Relaxed crystal structures

K2LiTa6O12(PO4)3 (P1), relaxed in HSE06:
{"group": "P1", "cell": {"a": 8.406, "b": 8.402, "c": 8.404, "alpha": 103.92, "beta": 104.15, "gamma": 104.1}, "sites": [["K", "1a", 0.0624, 0.0223, 0.0586], ["K", "1a", 0.4864, 0.557, 0.5517], ["Li", "1a", 0.2984, 0.9984, 0.6797], ["Ta", "1a", 0.0552, 0.5587, 0.1207], ["Ta", "1a", 0.3587, 0.3738, 0.9315], ["Ta", "1a", 0.5495, 0.054, 0.0596], ["Ta", "1a", 0.6751, 0.2441, 0.7385], ["Ta", "1a", 0.7414, 0.754, 0.248], ["Ta", "1a", 0.8654, 0.436, 0.4399], ["P", "1a", 0.2031, 0.6781, 0.811], ["P", "1a", 0.4278, 0.8984, 0.3619], ["P", "1a", 0.9793, 0.1259, 0.5873], ["O", "1a", 0.0137, 0.465, 0.2912], ["O", "1a", 0.0583, 0.6298, 0.6397], ["O", "1a", 0.1263, 0.6954, 0.9587], ["O", "1a", 0.1539, 0.1533, 0.7201], ["O", "1a", 0.1945, 0.4206, 0.048], ["O", "1a", 0.2585, 0.7514, 0.3172], ["O", "1a", 0.294, 0.5403, 0.7992], ["O", "1a", 0.3332, 0.8544, 0.8392], ["O", "1a", 0.3875, 0.1903, 0.0144], ["O", "1a", 0.4121, 0.985, 0.2204], ["O", "1a", 0.4577, 0.0303, 0.5373], ["O", "1a", 0.4914, 0.328, 0.769], ["O", "1a", 0.5504, 0.5527, 0.0904], ["O", "1a", 0.575, 0.8207, 0.3788], ["O", "1a", 0.63, 0.0887, 0.8776], ["O", "1a", 0.6701, 0.895, 0.1104], ["O", "1a", 0.7074, 0.2451, 0.2395], ["O", "1a", 0.7222, 0.3661, 0.5779], ["O", "1a", 0.7671, 0.6053, 0.398], ["O", "1a", 0.8393, 0.1141, 0.6751], ["O", "1a", 0.8539, 0.4058, 0.931], ["O", "1a", 0.914, 0.7166, 0.1544], ["O", "1a", 0.9326, 0.9561, 0.4412], ["O", "1a", 0.9964, 0.2744, 0.5116]]}

ZnTaO3 (P-1), relaxed in HSE06:
{"group": "P-1", "cell": {"a": 3.852, "b": 3.904, "c": 9.372, "alpha": 89.58, "beta": 78.01, "gamma": 86.98}, "sites": [["Zn", "2i", 0.2231, 0.2823, 0.0067], ["Ta", "2i", 0.3247, 0.9579, 0.3532], ["O", "2i", 0.2025, 0.0075, 0.5919], ["O", "2i", 0.3302, 0.4858, 0.3545], ["O", "2i", 0.423, 0.9892, 0.1469]]}

ZnTaO3 (P-1), relaxed in HSE06:
{"group": "P-1", "cell": {"a": 5.646, "b": 5.654, "c": 5.873, "alpha": 54.12, "beta": 53.28, "gamma": 53.26}, "sites": [["Zn", "2i", 0.3714, 0.3611, 0.3514], ["Ta", "2i", 0.1909, 0.1344, 0.1423], ["O", "2i", 0.5721, 0.9408, 0.2547], ["O", "2i", 0.2221, 0.5494, 0.969], ["O", "2i", 0.9285, 0.2283, 0.5666]]}
